Relaxed surfaces of PdHgZn2O4 (P2/m)

Miller indices refer to the conventional cell with roughly a = 5.3 Å, b = 3.1 Å, c = 8.3 Å, beta = 107.0°. A slab's termination, or an adsorbate's site, needn't be the most stable one. Unless it was free, the lattice is the bulk crystal's, which may come from another functional.

A (001) slab (4 Hg, 16 O, 4 Pd and 8 Zn atoms), relaxed in r2SCAN:
32
Lattice="6.1972 0 0 3.0035 5.4208 0 0 0 29.5241" pbc="T T F"
Hg 0.094 0.055 8.264
O 1.858 1.095 8.378
O 7.53 4.436 8.366
Zn 3.202 0.064 9.356
Zn 1.607 2.77 9.356
O 4.378 0.776 10.858
O 6.638 2.1 10.908
Pd 4.716 2.779 10.896
O 2.8 3.454 10.858
O 5.054 4.789 10.908
Pd 0.112 0.066 10.99
Zn 3.211 0.069 12.314
Zn 1.616 2.775 12.314
O 2.366 1.394 13.433
O 7.248 4.27 13.389
Hg 8.544 5.034 14.685
Hg 3.575 2.106 14.839
O 0.552 0.325 16.091
O 4.871 2.87 16.135
Zn 5.905 1.651 17.21
Zn 4.306 4.365 17.21
Pd 2.806 1.653 18.534
O 7.065 2.352 18.616
Pd 7.403 4.361 18.628
O 5.481 5.04 18.616
O 4.737 0.944 18.666
O 3.121 3.686 18.666
Zn 5.914 1.656 20.168
Zn 4.315 4.37 20.168
O 1.06 0.625 21.146
O 4.589 2.704 21.158
Hg 2.825 1.664 21.26

A (001) slab (2 Hg, 8 O, 2 Pd and 4 Zn atoms), relaxed in r2SCAN with the first 4 atoms held:
16
Lattice="3.1458 0 0 0 5.3394 0 0 0 28.2411" pbc="T T F"
Zn 1.573 2.685 12.39
O 0 2.849 13.479
Hg 0 4.363 14.762
O 0 0.538 16.045
Hg 0 0.16 8.14
O 0 2.507 8.397
Zn 1.573 2.717 9.434
O 1.573 4.057 10.923
Pd 0 0.017 10.989
O 1.573 1.32 11.006
Zn 1.573 0.701 17.145
O 1.573 2.127 18.45
Pd 0 3.399 18.539
O 1.573 4.678 18.608
Zn 1.573 0.732 20.101
O 0 0.908 20.85
